Relaxed surfaces of Ba2HfS5 (P2)

Miller indices refer to the conventional cell with roughly a = 4.9 Å, b = 4.9 Å, c = 27.4 Å, beta = 97.4°. A slab's termination, or an adsorbate's site, needn't be the most stable one. Unless it was free, the lattice is the bulk crystal's, which may come from another functional.

A (001) slab (6 Ba, 3 Hf and 15 S atoms), relaxed in r2SCAN with the first 15 atoms held:
24
Lattice="4.8902 0 0 0 4.9425 0 0 0 40.6907" pbc="T T F"
Ba 1.211 4.896 12.136
Hf 3.66 2.465 14.343
S 1.218 2.437 14.357
S 3.659 4.937 14.372
Ba 1.217 4.929 16.644
S 3.672 2.486 16.937
S 1.225 0.005 19.731
Ba 3.67 2.474 20.036
Hf 1.225 0.004 22.3
S 3.67 0.002 22.3
S 1.225 2.475 22.3
Ba 3.67 2.474 24.564
S 1.225 0.005 24.868
S 3.668 2.486 27.663
Ba 1.233 4.929 27.956
S 4.488 2.756 8.247
S 2.896 1.521 8.422
S 1.247 2.323 9.647
S 3.667 2.497 11.821
S 3.674 0.001 30.235
S 1.227 2.464 30.229
Hf 3.673 2.472 30.277
Ba 1.229 4.941 32.413
S 3.67 2.477 32.807

A (11-1) slab (24 Ba, 12 Hf and 60 S atoms), relaxed in r2SCAN with the first 40 atoms held:
96
Lattice="6.9529 0 0 -0.8615 27.3144 0 0 0 29.948" pbc="T T F"
Ba 3.544 10.491 13.014
S 0.159 10.818 13.04
Hf 0.099 8.286 13.109
S 0.123 5.693 13.198
Ba 3.572 5.986 13.176
Ba 0.112 2.595 13.29
S 3.591 2.9 13.282
Hf 3.59 0.333 13.363
S 2.729 25.08 13.446
Ba -0.749 25.384 13.434
Ba 2.722 21.993 13.526
S 6.211 22.287 13.543
Ba 2.703 17.487 13.641
Hf 6.204 19.693 13.602
S 6.216 17.163 13.743
S 5.112 13.263 14.089
S 1.855 8.312 14.849
S 5.314 8.326 14.825
S 1.869 0.388 15.099
S 5.346 0.388 15.1
S 3.883 14.801 15.284
S 1.01 19.778 15.338
S 4.463 19.762 15.322
S 1.968 14.062 15.623
Ba 0.105 10.601 16.488
S 3.673 10.929 16.514
Hf 3.612 8.396 16.583
S 3.636 5.804 16.672
Ba 0.133 6.097 16.651
Hf 0.15 0.443 16.837
Ba 3.626 2.706 16.764
S 0.151 3.011 16.757
S -0.71 25.19 16.92
Ba 2.764 25.495 16.908
Ba 6.235 22.104 17
S 2.771 22.398 17.018
Ba 6.216 17.597 17.116
Hf 2.765 19.804 17.076
S 2.777 17.274 17.218
S 1.673 13.374 17.564
S 1.386 8.157 8.141
S 4.942 0.277 8.342
S 0.986 19.702 8.385
S 4.639 19.779 8.378
S 1.17 14.728 8.94
S 2.945 15.732 8.899
Hf 3.288 8.193 9.555
S 3.784 10.594 9.637
S 3.777 5.702 9.7
Hf 6.789 0.254 9.804
Ba 0.079 10.453 9.832
Hf 2.814 19.952 9.837
S 0.331 2.715 9.851
Ba 0.163 5.844 9.884
S -0.542 25.13 9.914
Ba 3.639 2.61 9.994
Ba 6.288 17.76 10.045
Ba -0.66 21.909 10.03
Ba 2.751 25.329 10.097
S 2.981 17.134 10.403
S 2.793 22.35 10.39
S 1.184 13.584 10.69
S 5.474 8.172 11.224
S 1.988 0.305 11.503
S 2 8.187 11.546
S 5.478 0.281 11.787
S 1.057 19.635 11.935
S 4.406 19.588 11.939
S 0.202 14.886 12.034
S 5.243 14.072 12.234
S 5.563 8.395 18.116
S 2.057 0.472 18.426
S 2.096 8.44 18.519
S 5.447 14.736 18.619
S 0.595 14.932 18.667
S 5.547 0.511 18.795
S 4.703 19.842 18.791
S 1.385 19.575 19.391
Ba 3.735 10.905 19.695
Ba 3.722 6.221 19.947
S 0.362 10.96 19.866
Ba 0.245 2.965 20.057
S 0.358 6.035 20.142
Hf -0.098 8.566 20.097
S 3.82 3.039 20.22
Ba 2.883 22.403 20.211
Ba -0.612 25.678 20.219
Ba 3.429 17.117 20.261
Hf 3.389 0.616 20.37
S 4.575 14.185 20.369
S 2.947 25.366 20.372
Hf 6.287 20.148 20.516
S -0.633 22.529 20.674
S 4.962 8.628 21.529
S 1.564 0.629 21.872
S 5.458 18.691 22.106

A (11-2) slab (24 Ba, 12 Hf and 60 S atoms), relaxed in r2SCAN with the first 48 atoms held:
96
Lattice="6.9529 0 0 2.6518 27.6445 0 0 0 31.5889" pbc="T T F"
Ba 2.703 18.693 12.415
S 1.833 1.367 12.578
S 5.309 1.367 12.577
S 6.216 18.385 12.556
Ba 3.544 11.674 12.672
S 7.112 12.002 12.656
Hf 7.052 9.498 13.043
Ba 3.572 7.225 13.399
S 5.112 14.56 13.39
S 7.076 6.938 13.457
S 4.463 21.162 13.796
S 7.963 21.18 13.81
Ba 7.065 3.876 13.938
S 3.591 4.177 13.892
Hf 3.59 1.64 14.294
S 3.883 16.235 14.382
Ba 2.764 27.049 14.649
S 5.314 9.754 14.74
S 6.243 26.748 14.699
S 1.855 9.743 14.766
S 1.968 15.545 14.811
S 2.771 23.99 15.147
Ba 6.235 23.696 15.167
Hf 2.765 21.424 15.531
Ba 6.216 19.24 15.848
S 1.869 1.913 16.01
S 5.346 1.914 16.011
S 2.777 18.932 15.989
Ba 7.057 12.221 16.105
S 3.673 12.549 16.089
Hf 3.612 10.045 16.476
Ba 7.086 7.772 16.832
S 1.673 15.106 16.823
S 3.636 7.484 16.89
S 4.523 21.727 17.243
S 7.976 21.709 17.229
S 7.104 4.724 17.325
Ba 3.626 4.423 17.371
Hf 7.103 2.187 17.727
S 7.396 16.782 17.815
S 2.803 27.295 18.132
Ba 6.278 27.595 18.082
S 1.875 10.301 18.173
S 5.369 10.29 18.199
S 5.482 16.091 18.244
Ba 2.796 24.243 18.6
S 6.284 24.536 18.58
Hf 6.278 21.971 18.964
S 1.382 8.742 8.138
S 4.891 0.914 9.257
S 3.792 11.342 9.322
Hf 3.289 8.943 9.535
Ba 7.046 11.216 9.538
S 3.761 6.489 10
Ba 7.114 6.641 10.149
S 7.287 3.515 10.443
S 4.362 20.622 10.386
S 8.052 20.577 10.361
Hf 6.74 1.075 10.711
Ba 3.575 3.425 10.658
S 2.947 26.328 11.129
S 5.483 9.132 11.181
Ba 6.174 26.557 11.341
S 6.749 16.763 11.405
S 2.001 9.203 11.503
S 5.234 15.391 11.498
Hf 6.227 21.132 11.747
Ba 2.743 23.058 11.65
S 6.257 23.591 11.9
Ba 2.872 19.487 18.906
S 2.054 2.421 19.303
Ba 3.565 12.799 19.288
S 6.3 19.536 19.316
S 7.349 12.964 19.63
S 5.541 2.512 19.653
Ba 3.599 8.319 20.079
Hf 6.777 10.629 20.069
S 5.285 15.746 20.291
S 7.335 8.178 20.401
S 8.446 22.032 20.494
Ba 7.179 5.088 20.618
S 3.81 5.205 20.742
S 2.14 17.159 21.133
S 4.261 17.418 21.117
Hf 3.385 2.81 21.212
Ba 0.254 0.55 21.331
S 5.138 22.098 21.389
S 4.87 10.86 21.458
S 3.822 0.285 21.552
Ba 6.508 24.941 21.756
S 2.874 25.103 21.987
Hf 2.949 22.722 22.223
Ba 7.158 19.707 22.373
S 1.556 3.023 22.695
S 8.312 16.894 22.96
S 8.973 21.671 24.048

A (10-1) slab (36 Ba, 18 Hf and 90 S atoms), relaxed in r2SCAN with the first 56 atoms held:
144
Lattice="9.8849 0 0 0 27.328 0 0 0 30.456" pbc="T T F"
S 1.886 13.095 12.785
S 6.829 13.095 12.785
Ba 4.896 10.374 13.184
Ba 9.839 10.374 13.184
S 2.437 8.155 13.276
S 7.379 8.155 13.276
Ba 4.929 5.87 13.379
Ba 9.872 5.87 13.379
S 0.005 2.785 13.51
S 4.948 2.785 13.51
Hf 0.004 0.219 13.625
S 2.475 0.219 13.625
Hf 4.946 0.219 13.625
S 7.417 0.219 13.625
S 0.005 24.981 13.74
S 4.948 24.981 13.74
Ba 4.929 21.896 13.871
Ba 9.872 21.896 13.871
S 2.437 19.612 13.974
S 7.379 19.612 13.974
Ba 4.896 17.393 14.066
Ba 9.839 17.393 14.066
S 1.886 14.671 14.465
S 6.829 14.671 14.465
S 2.515 10.808 15.573
S 7.458 10.808 15.573
S 4.937 8.249 15.724
S 9.879 8.249 15.724
Hf 2.465 8.278 15.721
Hf 7.407 8.278 15.721
S 2.486 5.686 15.825
S 7.428 5.686 15.825
Ba 2.474 2.59 15.966
Ba 7.416 2.59 15.966
S 0.002 0.329 16.068
S 4.945 0.329 16.068
S 0.748 13.993 16.068
S 5.69 13.993 16.068
Ba 2.474 25.395 16.169
Ba 7.416 25.395 16.169
S 2.486 22.299 16.311
S 7.428 22.299 16.311
Hf 2.465 19.707 16.414
S 4.937 19.737 16.412
Hf 7.407 19.707 16.414
S 9.879 19.737 16.412
S 2.515 17.178 16.562
S 7.458 17.178 16.562
S 1.886 13.314 17.671
S 6.829 13.314 17.671
Ba 4.896 10.593 18.069
Ba 9.839 10.593 18.069
S 2.437 8.374 18.161
S 7.379 8.374 18.161
Ba 4.929 6.089 18.265
Ba 9.872 6.089 18.265
S 2.106 12.882 8.075
S 7.587 7.867 8.202
S 2.341 7.973 8.237
S 2.479 27.31 8.399
S 7.421 27.309 8.394
Ba 0.126 10.249 8.746
Hf 0.005 0.021 8.785
Hf 4.951 0.028 8.778
S 0.007 2.544 8.815
S 4.953 2.556 8.79
Ba 9.882 5.631 8.828
Ba 4.982 5.666 8.786
S 2.421 19.318 8.919
S 7.425 19.308 8.914
S 0.008 24.795 9.034
S 4.952 24.798 9.029
Ba 4.777 11.016 9.119
Ba 0.004 21.775 9.303
Ba 4.959 21.776 9.299
S 6.105 13.975 9.515
S 2.065 14.319 9.54
Ba 0.036 17.07 9.704
Ba 4.947 16.936 9.752
Hf 7.423 8.079 10.643
Hf 2.477 8.02 10.708
S 4.948 8.193 10.746
S 7.543 10.607 10.671
S 2.563 5.464 10.893
S 7.349 5.479 10.908
S 0.001 7.973 10.944
S 2.375 10.561 10.886
Ba 2.489 2.325 10.956
Ba 7.41 2.338 10.963
Ba 2.48 25.241 11.138
Ba 7.42 25.236 11.141
S 0.003 0.106 11.155
S 4.95 0.112 11.15
S 0.813 13.794 11.152
S 2.498 22.081 11.347
S 7.421 22.071 11.346
S 5.347 13.582 11.383
Hf 2.476 19.509 11.379
Hf 7.415 19.483 11.375
S 0.003 19.547 11.589
S 4.946 19.521 11.566
S 2.495 16.988 11.702
S 7.476 16.966 11.685
S 4.952 2.97 18.449
S 9.849 2.966 18.449
S 2.462 0.445 18.464
S 7.404 0.398 18.467
Hf 4.936 0.441 18.633
Hf 9.872 0.436 18.636
Ba 4.947 22.093 18.726
Ba 9.795 22.078 18.735
S 4.921 25.203 18.663
S 9.869 25.197 18.669
Ba 5.044 17.52 18.812
Ba 9.694 17.408 18.937
S 7.351 19.885 18.865
S 2.549 19.602 19.014
S 1.714 14.665 19.239
S 6.365 14.512 19.304
S 9.75 14.543 20.023
S 2.457 10.827 20.285
S 7.373 10.88 20.273
S 7.384 5.718 20.408
S 2.432 5.849 20.4
S 5.071 13.221 20.378
Ba 2.456 2.898 20.525
Hf 7.342 8.135 20.534
Hf 2.424 8.465 20.539
Ba 7.404 2.733 20.574
Ba 7.387 25.511 20.736
S 2.41 22.715 20.821
Ba 2.461 25.704 20.779
S 9.774 8.386 20.871
S 4.943 8.33 20.957
S 7.308 22.477 20.98
S 4.948 0.528 21.135
S 9.866 0.529 21.136
S 7.093 17.602 21.235
Hf 7.442 19.93 21.248
Hf 2.372 20.366 21.259
S 6.374 12.167 21.535
S 0.047 19.851 21.597
S 4.986 20.407 21.968
S 3.776 18.74 22.445
